Relaxed structures from a DFT study of an O vacancy near the interface of amorphous HfO2 on amorphous InGa3Zn2O8

They can include metastable forms and reference structures, such as a clean host or a free molecule. Learned potentials proposed many of the starting structures, and made any amorphous part.

A reaction's end (Ga30H2Hf40In10O159Zn20, charge +2), relaxed in r2SCAN:
261
Lattice="11 0 0 0 11 0 0 0 25.96" pbc="T T T"
Ga 0.913 4.832 0.216
O 0.674 1.306 0.348
Ga 1.853 9.336 0.545
O 4.309 10.975 0.644
O 4.557 5.72 0.71
O 0.649 7.969 0.765
O 10.302 5.815 0.942
O 3.503 8.45 0.891
Zn 4.788 1.873 0.997
In 9.748 2.444 1.083
O 7.71 9.952 1.326
Zn 7.299 0.845 1.735
O 1.865 5.485 1.703
O 7.202 5.866 1.712
Zn 7.106 7.963 1.801
In 9.794 9.823 1.842
O 1.031 10.335 1.915
Ga 1.409 1.279 2.116
O 6.242 2.607 2.138
Zn 5.745 4.564 2.103
Ga 4.518 9.767 2.092
O 3.166 2.008 2.166
Ga 0.524 6.758 2.273
O 9.08 7.777 2.321
O 0.593 3.021 2.354
O 9.342 0.869 2.463
O 8.898 3.713 2.545
Ga 8.911 5.596 2.535
In 3.482 6.763 2.452
Zn 2.662 3.817 2.708
O 5.24 8.07 2.853
O 5.771 0.047 2.98
O 1.713 7.858 3.148
O 4.256 4.902 3.372
O 3.34 10.16 3.461
Zn 7.573 2.846 3.641
O 10.598 5.782 3.558
Zn 4.055 0.997 3.704
Ga 1.503 9.664 3.724
Ga 0.17 4.051 3.866
O 1.159 0.752 4.042
O 10.288 9.646 3.994
O 8.171 6.046 4.285
In 10.061 0.794 4.501
In 9.05 7.947 4.486
Ga 6.728 10.643 4.48
O 1.9 4.244 4.556
Ga 5.434 7.886 4.714
O 7.091 8.879 4.686
O 7.984 0.985 4.927
O 3.457 6.901 4.859
O 10.214 2.959 5.001
O 6.599 3.553 5.097
O 3.672 1.998 5.234
Ga 3.456 5.054 5.15
Ga 7.189 5.194 5.539
O 1.597 9.33 5.583
O 5.868 6.437 5.715
O 5.83 0.226 5.981
In 1.881 1.306 5.981
Zn 5.04 2.92 6.149
Ga 2.73 8.028 6.097
O 4.539 8.696 6.346
O 10.779 0.336 6.538
O 9.686 7.907 6.463
Zn 10.976 9.32 6.645
Ga 7.389 1.132 6.759
Ga 10.366 3.404 6.772
O 4.05 4.542 6.836
Ga 4.685 10.389 7.122
O 1.001 2.697 7.271
O 7.857 5.201 7.286
O 10.44 5.151 7.269
O 2.984 0.07 7.37
Zn 5.596 7.216 7.416
O 9.01 2.318 7.537
O 6.227 2.323 7.583
Ga 9.038 6.628 7.619
O 1.968 7.435 7.666
O 8.23 10.751 7.758
Ga 9.855 0.613 8.16
Zn 0.864 5.892 8.178
O 7.334 7.646 8.248
O 0.303 9.821 8.638
In 7.62 3.608 8.664
O 5.693 10.409 8.66
Ga 4.149 4.687 8.756
Ga 7.373 9.425 8.847
Ga 2.102 10.375 8.838
O 4.475 6.667 8.898
Zn 1.662 2.685 8.992
Zn 5.326 1.616 9.21
O 3.661 2.922 9.178
O 10.113 6.904 9.213
Ga 2.761 7.424 9.407
O 2.281 5.501 9.536
O 3.366 9.204 9.488
O 5.943 4.621 9.601
O 1.824 0.799 9.926
O 9.823 1.012 9.977
Ga 10.634 8.677 9.982
O 7.075 2.063 10.075
O 8.862 9.337 10.125
In 6.253 6.633 10.202
O 8.766 4.189 10.468
O 6.323 8.813 10.498
O 1.266 7.873 10.602
Ga 4.774 9.929 10.57
O 1.03 3.184 10.742
Ga 9.474 5.896 10.694
O 4.651 0.751 10.785
Ga 8.242 0.958 10.953
Zn 0.374 0.407 11.075
In 3.099 2.045 11.224
Ga 1.744 4.891 11.281
O 8.073 6.878 11.255
Zn 7.126 3.494 11.536
O 10.942 5.39 11.661
Ga 7.859 8.81 11.671
O 3.344 4.061 11.765
O 5.077 6.584 11.93
O 10.962 9.595 11.887
In 10.174 3.182 12.026
O 7.575 10.704 12.138
O 4.327 9.366 12.279
O 8.261 2.097 12.475
Ga 1.033 8.067 12.505
Ga 4.597 5.001 12.623
O 10.801 1.24 12.708
O 2.05 6.37 12.825
O 2.555 1.064 12.98
O 5.96 3.807 12.981
Zn 5.546 8.097 13.088
H 5.31 1.878 13.201
H 5.016 1.203 13.404
O 0.987 3.658 13.42
O 10.477 7.408 13.419
O 7.448 8.373 13.415
Zn 3.252 10.293 13.449
Zn 10.206 10.491 13.428
O 9.437 4.443 13.655
Hf 0.21 5.537 13.845
Hf 7.221 0.787 13.94
O 1.947 8.639 14.113
Hf 1.199 1.873 14.212
Zn 8.806 7.394 14.398
O 4.365 5.286 14.473
Hf 3.156 6.958 14.691
O 8.711 10.791 14.722
O 4.921 8.015 14.935
O 7.379 2.507 15.067
Hf 5.957 4.061 15.097
O 0.398 10.938 15.135
O 10.281 2.281 15.255
O 1.679 5.715 15.319
O 3.139 10.565 15.319
O 5.926 10.798 15.262
Hf 9.148 3.981 15.645
O 7.329 5.295 15.57
O 2.401 2.363 15.733
O 10.14 5.779 15.667
O 8.099 7.942 16.096
Hf 9.735 0.663 16.215
Hf 6.286 8.816 16.24
Hf 1.519 9.521 16.174
O 2.725 7.762 16.601
Hf 4.326 0.333 16.713
O 0.021 8.054 16.691
O 5.463 3.923 17.016
Hf 0.705 6.153 17.034
O 0.103 3.9 17.056
Hf 1.936 3.063 17.483
O 5.615 7.249 17.493
O 8.488 4.221 17.577
O 10.461 10.318 17.553
O 5.991 1.164 17.666
O 4.986 9.695 17.672
O 2.508 10.399 17.718
Hf 6.927 5.632 17.783
Hf 9.219 8.476 17.764
O 7.646 9.813 17.806
O 9.406 1.702 17.914
O 2.297 4.992 17.994
O 3.567 1.873 18.064
Hf 3.76 8.023 18.419
O 0.988 1.683 18.628
O 8.299 6.849 18.643
Hf 5.403 2.835 18.802
Hf 10.043 3.585 18.831
O 10.782 5.737 18.845
O 1.732 7.6 19.023
Hf 6.644 0.036 19.298
Hf 10.265 0.411 19.299
O 6.135 4.783 19.383
Hf 2.792 0.467 19.519
O 3.919 6.444 19.646
O 10.173 8.405 19.576
O 7.06 2.096 19.814
Hf 1.83 5.674 19.918
O 3.477 9.428 20.008
O 4.772 0.905 20.055
O 0.849 3.881 20.166
O 8.866 4.498 20.165
O 0.947 10.684 20.196
O 8.53 10.806 20.162
O 4.306 3.412 20.438
Hf 9.506 6.444 20.426
O 9.941 2.095 20.483
Hf 0.962 8.711 20.608
O 6.283 9.758 20.929
O 2.431 1.666 21.17
Hf 4.809 5.297 21.177
O 0.444 6.724 21.274
O 8.147 7.657 21.317
Hf 7.735 3.245 21.35
Hf 0.627 2.401 21.555
O 2.723 5.568 21.72
Hf 8.221 9.598 21.843
Hf 4.485 9.03 21.852
Hf 4.312 2.019 22.049
O 6.698 4.869 21.967
O 5.39 7.165 21.988
O 10.376 9.471 21.954
O 2.391 8.379 22.099
O 9.178 5.614 22.395
O 6.32 2.123 22.506
O 4.263 10.945 22.501
O 4.314 3.974 22.907
Hf 7.309 6.642 22.933
O 8.778 2.812 23.008
O 0.544 3.556 23.124
Hf 1.706 6.719 23.101
O 0.49 0.967 23.203
O 7.318 8.666 23.503
O 8.768 10.739 23.509
Hf 10.769 10.166 23.784
Hf 9.675 4.427 23.949
O 0.387 8.183 23.939
O 3.233 1.702 24.025
O 4.359 8.901 23.993
Hf 7.157 2.176 24.442
O 3.182 6.347 24.386
O 0.381 5.784 24.527
O 5.872 5.948 24.454
Hf 3.967 10.834 24.55
O 6.114 0.277 24.663
Hf 1.324 2.188 24.667
O 8.597 6.429 24.674
Hf 4.205 4.467 24.814
O 1.944 10.258 24.921
O 8.083 3.877 25.152
Hf 7.559 9.958 25.163
O 5.467 2.971 25.401
Hf 4.708 7.445 25.36
Hf 10.256 7.355 25.397
O 10.732 3.477 25.523
O 2.385 3.821 25.478
O 9.678 9.397 25.532
Zn 7.247 5.469 25.823
O 8.247 1.215 25.882
O 6.375 8.353 25.944

A reaction's end (Ga30H2Hf40In10O159Zn20, charge +2), relaxed in r2SCAN:
261
Lattice="11 0 0 0 11 0 0 0 25.96" pbc="T T T"
Ga 0.905 4.822 0.218
O 0.667 1.312 0.343
Ga 1.845 9.339 0.554
O 4.546 5.721 0.727
O 4.305 10.979 0.651
O 0.602 8.006 0.802
O 10.307 5.812 0.943
O 3.491 8.452 0.905
Zn 4.79 1.876 1.005
In 9.743 2.449 1.08
O 7.715 9.95 1.324
Zn 7.304 0.844 1.735
O 1.863 5.495 1.698
O 7.197 5.864 1.716
Zn 7.1 7.966 1.798
In 9.8 9.81 1.836
O 1.041 10.352 1.922
Ga 1.409 1.29 2.11
O 6.239 2.618 2.143
Zn 5.732 4.57 2.098
Ga 4.518 9.775 2.1
O 3.165 2.018 2.17
O 0.59 3.034 2.344
Ga 0.526 6.763 2.28
O 9.059 7.768 2.338
O 9.346 0.865 2.453
In 3.481 6.77 2.464
O 8.899 3.72 2.555
Ga 8.902 5.606 2.551
Zn 2.658 3.827 2.709
O 5.244 8.078 2.861
O 5.775 0.056 2.981
O 1.715 7.864 3.159
O 4.251 4.907 3.382
O 3.347 10.17 3.472
Zn 7.561 2.859 3.645
O 10.593 5.791 3.561
Zn 4.052 1.009 3.714
Ga 1.507 9.677 3.723
Ga 0.159 4.056 3.861
O 1.161 0.771 4.041
O 10.289 9.649 3.988
O 8.171 6.047 4.311
In 10.061 0.802 4.485
In 9.044 7.956 4.497
Ga 6.729 10.658 4.486
O 1.889 4.252 4.555
Ga 5.438 7.892 4.722
O 7.088 8.895 4.709
O 7.985 1.007 4.917
O 3.462 6.912 4.867
O 10.219 2.964 5.007
O 6.609 3.543 5.133
O 3.666 2.02 5.24
Ga 3.443 5.063 5.152
Ga 7.188 5.193 5.564
O 1.603 9.355 5.581
O 5.864 6.438 5.724
O 5.826 0.269 5.974
In 1.871 1.333 5.983
Ga 2.729 8.048 6.093
Zn 5.029 2.933 6.178
O 4.54 8.719 6.349
O 10.772 0.354 6.521
O 9.689 7.932 6.473
Zn 10.986 9.341 6.641
Ga 7.386 1.193 6.743
Ga 10.36 3.429 6.775
O 4.023 4.554 6.84
Ga 4.69 10.42 7.115
O 10.455 5.182 7.239
O 0.976 2.692 7.302
O 7.87 5.2 7.308
O 2.989 0.094 7.371
Zn 5.583 7.228 7.418
O 8.995 2.36 7.55
O 6.226 2.347 7.62
Ga 9.039 6.64 7.614
O 1.95 7.456 7.655
O 8.223 10.797 7.734
Ga 9.849 0.653 8.128
Zn 0.867 5.885 8.192
O 7.332 7.659 8.214
O 0.327 9.861 8.631
In 7.598 3.647 8.726
O 5.7 10.442 8.653
Ga 4.117 4.712 8.757
Ga 7.359 9.444 8.776
O 4.449 6.705 8.894
Ga 2.125 10.416 8.853
Zn 1.691 2.716 9.009
Zn 5.329 1.646 9.235
O 3.67 2.94 9.195
O 10.074 6.882 9.23
Ga 2.752 7.453 9.38
O 2.281 5.511 9.536
O 3.36 9.235 9.536
O 5.905 4.674 9.562
O 1.866 0.842 9.945
Ga 10.644 8.677 9.926
O 9.817 1.056 9.952
O 8.87 9.312 10.028
O 7.049 2.174 10.166
In 6.217 6.632 10.204
O 6.263 8.764 10.439
O 1.254 7.852 10.549
O 8.73 4.191 10.589
Ga 4.777 9.953 10.613
O 1.033 3.237 10.744
Ga 9.435 5.915 10.737
O 4.673 0.774 10.803
Ga 8.244 1.026 10.914
Zn 0.367 0.451 11.017
In 3.141 2.071 11.275
Ga 1.74 4.933 11.315
O 8.04 6.909 11.33
Ga 7.833 8.811 11.533
O 3.372 4.113 11.746
O 10.922 5.456 11.674
Zn 7.191 3.408 11.787
O 0.012 9.62 11.8
O 7.439 10.677 11.823
In 10.224 3.191 12.042
O 5.156 6.59 12.012
Ga 1.048 8.089 12.444
O 4.364 9.466 12.362
O 8.255 1.897 12.627
Ga 4.64 4.997 12.633
O 10.938 1.299 12.687
O 2.014 6.423 12.802
O 2.671 1.159 13.09
O 5.923 3.744 13.126
Zn 5.539 8.145 13.127
O 1 3.763 13.38
O 10.46 7.499 13.433
O 7.405 8.787 13.374
Zn 10.593 10.507 13.45
O 9.373 4.427 13.619
Zn 3.257 10.357 13.579
Hf 7.374 0.199 13.797
Hf 0.12 5.585 13.846
O 1.934 8.733 14.046
Hf 1.281 2.013 14.26
Zn 8.864 7.886 14.364
O 4.197 5.283 14.471
O 9.001 10.495 14.59
Hf 3.067 7.038 14.673
O 4.897 7.947 14.945
H 5.111 1.999 15.148
O 0.507 0.089 15.173
O 10.366 2.407 15.216
Hf 5.484 3.945 15.174
O 6.029 10.582 15.204
O 1.604 5.773 15.278
O 7.817 1.747 15.5
O 3.11 10.586 15.512
Hf 9.07 4.01 15.622
O 7.148 4.899 15.579
O 2.459 2.635 15.729
O 10.113 5.702 15.7
Hf 9.702 0.789 16.099
O 8.019 7.864 16.058
H 7.215 1.597 16.283
Hf 1.403 9.532 16.279
Hf 6.189 8.712 16.364
Hf 4.575 0.514 16.452
O 2.643 7.756 16.578
O 10.954 8.001 16.686
O 0.183 3.888 17.139
Hf 0.709 6.113 17.055
O 5.286 3.939 17.155
O 10.333 10.305 17.429
O 6.174 1.201 17.619
Hf 2.005 3.081 17.558
O 8.488 4.206 17.599
O 5.531 7.194 17.556
O 4.889 9.796 17.623
Hf 6.875 5.535 17.787
Hf 9.169 8.426 17.752
O 9.479 1.72 17.882
O 7.541 9.684 17.853
O 3.622 1.728 17.957
O 2.325 5.038 18.003
O 2.243 10.022 17.958
Hf 3.65 8.086 18.429
O 1.088 1.551 18.56
O 8.257 6.792 18.625
Hf 10.057 3.568 18.84
Hf 5.397 2.779 18.872
O 10.774 5.721 18.878
O 1.69 7.565 19.059
Hf 10.299 0.367 19.215
Hf 6.662 10.995 19.309
Hf 2.809 0.382 19.439
O 6.18 4.713 19.44
O 10.142 8.407 19.549
O 3.884 6.468 19.687
O 7.082 2.072 19.842
Hf 1.821 5.661 19.943
O 4.808 0.906 20.007
O 0.924 3.797 20.096
O 3.529 9.419 20.053
O 8.555 10.772 20.122
O 8.9 4.469 20.207
O 0.915 10.693 20.262
O 10.004 2.039 20.422
O 4.252 3.413 20.432
Hf 9.48 6.431 20.429
Hf 0.919 8.71 20.621
O 6.291 9.762 20.946
O 2.465 1.582 21.121
Hf 4.775 5.311 21.191
O 0.415 6.71 21.292
O 8.124 7.652 21.314
Hf 7.686 3.273 21.354
Hf 0.66 2.311 21.514
O 2.699 5.549 21.751
Hf 8.223 9.595 21.839
Hf 4.49 9.024 21.875
O 6.663 4.884 21.995
O 5.371 7.158 22.014
O 10.358 9.413 21.978
Hf 4.286 2.005 22.054
O 2.373 8.379 22.095
O 9.149 5.625 22.412
O 6.29 2.129 22.512
O 4.292 10.944 22.515
O 4.293 3.966 22.912
O 8.757 2.799 22.978
Hf 7.295 6.65 22.95
O 0.521 3.503 23.078
Hf 1.701 6.726 23.11
O 0.501 0.932 23.194
O 7.295 8.679 23.495
O 8.768 10.737 23.506
Hf 10.765 10.149 23.793
Hf 9.683 4.396 23.912
O 3.217 1.697 24.008
O 0.407 8.182 23.973
O 4.334 8.9 24.014
Hf 7.143 2.176 24.436
O 3.172 6.346 24.402
O 0.368 5.768 24.514
O 5.859 5.946 24.473
Hf 3.962 10.835 24.558
O 6.111 0.28 24.674
Hf 1.309 2.183 24.652
O 8.574 6.468 24.691
Hf 4.195 4.467 24.814
O 1.94 10.264 24.934
O 8.08 3.885 25.118
Hf 7.556 9.956 25.161
O 5.459 2.972 25.405
Hf 10.251 7.337 25.401
Hf 4.697 7.442 25.377
O 10.723 3.474 25.51
O 2.372 3.814 25.471
O 9.667 9.39 25.526
Zn 7.255 5.464 25.826
O 8.241 1.23 25.884
O 6.362 8.361 25.948

A reaction's end (Ga30H2Hf40In10O159Zn20, charge +2), relaxed in r2SCAN:
261
Lattice="11 0 0 0 11 0 0 0 25.96" pbc="T T T"
Ga 0.908 4.84 0.209
O 0.671 1.317 0.342
Ga 1.847 9.346 0.541
O 4.301 10.982 0.64
O 4.55 5.728 0.708
O 0.64 7.981 0.764
O 10.298 5.823 0.938
O 3.496 8.458 0.89
Zn 4.782 1.88 0.993
In 9.745 2.453 1.08
O 7.705 9.96 1.323
Zn 7.295 0.853 1.733
O 1.859 5.492 1.699
O 7.196 5.873 1.71
Zn 7.1 7.971 1.8
In 9.789 9.828 1.839
O 1.027 10.344 1.911
Ga 1.404 1.287 2.112
O 6.234 2.615 2.135
Zn 5.736 4.572 2.097
Ga 4.511 9.775 2.09
O 3.16 2.017 2.164
Ga 0.519 6.765 2.269
O 9.072 7.782 2.321
O 0.588 3.028 2.353
O 9.338 0.875 2.459
O 8.893 3.72 2.546
Ga 8.905 5.603 2.535
In 3.476 6.77 2.451
Zn 2.656 3.825 2.708
O 5.234 8.077 2.854
O 5.765 0.054 2.978
O 1.707 7.864 3.148
O 4.251 4.91 3.372
O 3.334 10.166 3.459
Zn 7.562 2.856 3.638
O 10.593 5.787 3.555
Zn 4.048 1.003 3.702
Ga 1.496 9.67 3.722
Ga 0.166 4.057 3.866
O 1.154 0.757 4.039
O 10.285 9.651 3.989
O 8.166 6.052 4.287
In 10.055 0.8 4.497
In 9.045 7.954 4.485
Ga 6.721 10.648 4.48
O 1.897 4.253 4.557
Ga 5.43 7.89 4.715
O 7.085 8.884 4.686
O 7.977 0.99 4.925
O 3.454 6.909 4.862
O 10.22 2.962 5.005
O 6.594 3.558 5.1
O 3.665 2 5.235
Ga 3.454 5.061 5.154
Ga 7.185 5.2 5.542
O 1.594 9.339 5.582
O 5.86 6.44 5.717
O 5.825 0.228 5.983
In 1.874 1.305 5.981
Ga 2.727 8.037 6.098
Zn 5.034 2.921 6.152
O 4.537 8.702 6.354
O 10.77 0.336 6.532
O 9.683 7.913 6.463
Zn 10.975 9.324 6.649
Ga 7.382 1.141 6.757
Ga 10.373 3.405 6.778
O 4.04 4.542 6.843
Ga 4.68 10.397 7.128
O 1 2.685 7.287
O 7.848 5.214 7.292
O 10.435 5.154 7.269
O 2.978 0.075 7.377
Zn 5.587 7.217 7.419
O 9.007 2.324 7.532
O 6.221 2.327 7.584
Ga 9.033 6.638 7.62
O 1.966 7.444 7.667
O 8.221 10.758 7.759
Ga 9.849 0.62 8.152
Zn 0.863 5.897 8.169
O 7.324 7.659 8.25
O 0.306 9.831 8.644
In 7.616 3.612 8.661
O 5.683 10.438 8.672
Ga 4.144 4.678 8.764
Ga 2.105 10.373 8.847
O 4.473 6.663 8.906
Ga 7.362 9.436 8.852
Zn 1.68 2.658 9.006
Zn 5.336 1.592 9.227
O 3.676 2.903 9.197
O 10.106 6.916 9.212
Ga 2.759 7.426 9.408
O 2.277 5.495 9.523
O 3.376 9.206 9.487
O 5.937 4.612 9.615
O 1.869 0.788 9.963
O 9.834 1.016 9.969
Ga 10.632 8.686 9.989
O 7.088 2.053 10.057
O 8.853 9.348 10.126
In 6.25 6.629 10.203
O 8.743 4.2 10.471
O 6.306 8.812 10.503
O 1.27 7.877 10.599
Ga 4.763 9.93 10.598
O 1.002 3.183 10.728
Ga 9.463 5.904 10.689
O 4.71 0.753 10.866
Ga 8.253 0.951 10.94
Zn 0.383 0.417 11.071
In 3.143 2.047 11.26
Ga 1.719 4.884 11.259
O 8.069 6.89 11.255
Zn 7.08 3.468 11.533
O 10.935 5.407 11.65
Ga 7.848 8.812 11.671
O 3.317 4.073 11.757
O 5.108 6.541 11.949
O 10.962 9.596 11.876
In 10.154 3.191 12.004
O 7.563 10.705 12.121
O 4.279 9.331 12.286
O 8.256 2.098 12.458
Ga 1.04 8.076 12.51
Ga 4.591 4.965 12.632
O 10.778 1.237 12.695
O 2.042 6.384 12.831
O 2.569 1.108 13.021
O 5.89 3.688 12.989
Zn 5.533 8.079 13.081
O 0.945 3.656 13.399
O 10.47 7.417 13.416
O 7.433 8.378 13.418
Zn 10.199 10.481 13.421
Zn 3.297 10.342 13.47
O 9.412 4.453 13.637
Hf 0.197 5.54 13.835
Hf 7.208 0.799 13.908
O 1.936 8.651 14.133
Hf 1.142 1.873 14.206
Zn 8.795 7.381 14.384
O 4.356 5.279 14.474
Hf 3.138 6.962 14.689
O 8.68 10.808 14.688
H 4.659 2.041 14.896
O 4.908 8.022 14.927
H 3.971 2.323 15.136
O 7.386 2.5 15.066
Hf 5.92 4.025 15.096
O 0.356 10.931 15.125
O 5.903 10.806 15.208
O 10.24 2.273 15.262
O 1.662 5.718 15.31
O 3.095 10.63 15.329
Hf 9.103 3.979 15.618
O 7.305 5.273 15.551
O 2.282 2.476 15.728
O 10.123 5.768 15.655
O 8.096 7.921 16.091
Hf 9.69 0.653 16.219
Hf 6.289 8.794 16.217
Hf 1.501 9.526 16.174
O 2.716 7.771 16.595
Hf 4.365 0.321 16.698
O 0.006 8.046 16.687
O 5.458 3.95 17.031
Hf 0.677 6.137 17.021
O 0.086 3.902 17.076
Hf 1.913 3.082 17.526
O 5.612 7.252 17.472
O 10.483 10.322 17.539
O 8.471 4.22 17.569
O 6.012 1.179 17.65
O 5.027 9.696 17.666
O 2.534 10.348 17.73
Hf 6.91 5.628 17.768
Hf 9.22 8.473 17.756
O 7.683 9.851 17.757
O 9.402 1.695 17.922
O 3.569 1.866 18.006
O 2.284 5.02 17.985
Hf 3.747 8.047 18.411
O 1.004 1.647 18.632
O 8.286 6.855 18.638
Hf 5.4 2.839 18.796
Hf 10.01 3.584 18.825
O 10.77 5.754 18.849
O 1.727 7.625 19.036
Hf 6.655 0.046 19.281
Hf 10.276 0.402 19.296
O 6.133 4.789 19.386
Hf 2.794 0.462 19.498
O 3.911 6.457 19.631
O 10.16 8.422 19.574
O 7.059 2.105 19.81
Hf 1.82 5.693 19.909
O 4.772 0.919 20.026
O 3.503 9.438 20.009
O 0.864 3.871 20.12
O 8.857 4.505 20.168
O 0.956 10.68 20.202
O 8.531 10.811 20.153
O 4.291 3.42 20.423
Hf 9.49 6.454 20.421
O 9.95 2.093 20.474
Hf 0.947 8.715 20.619
O 6.284 9.773 20.917
O 2.433 1.662 21.158
Hf 4.8 5.309 21.161
O 0.429 6.727 21.276
O 8.138 7.67 21.316
Hf 7.716 3.258 21.352
Hf 0.634 2.41 21.537
O 2.714 5.578 21.709
Hf 4.488 9.042 21.845
Hf 8.212 9.611 21.84
Hf 4.302 2.028 22.041
O 6.683 4.88 21.967
O 5.383 7.173 21.979
O 10.365 9.481 21.954
O 2.389 8.386 22.095
O 9.162 5.623 22.392
O 6.31 2.132 22.503
O 4.269 10.957 22.497
O 4.303 3.982 22.898
Hf 7.298 6.653 22.93
O 8.767 2.821 23.003
O 0.535 3.565 23.107
Hf 1.702 6.727 23.095
O 0.485 0.976 23.193
O 7.302 8.68 23.497
O 8.76 10.75 23.509
Hf 10.763 10.178 23.782
Hf 9.668 4.435 23.94
O 0.384 8.194 23.934
O 3.225 1.71 24.015
O 4.351 8.911 23.992
Hf 7.151 2.185 24.439
O 3.177 6.355 24.381
O 0.374 5.792 24.52
O 5.864 5.958 24.451
Hf 3.962 10.844 24.545
O 6.108 0.287 24.664
Hf 1.316 2.197 24.657
O 8.589 6.446 24.671
Hf 4.199 4.476 24.805
O 1.937 10.269 24.917
O 8.075 3.89 25.145
Hf 7.552 9.965 25.161
O 5.459 2.98 25.397
Hf 10.252 7.363 25.392
Hf 4.7 7.454 25.358
O 10.726 3.485 25.515
O 2.378 3.831 25.468
O 9.672 9.405 25.528
Zn 7.242 5.481 25.82
O 8.241 1.229 25.882
O 6.369 8.36 25.943
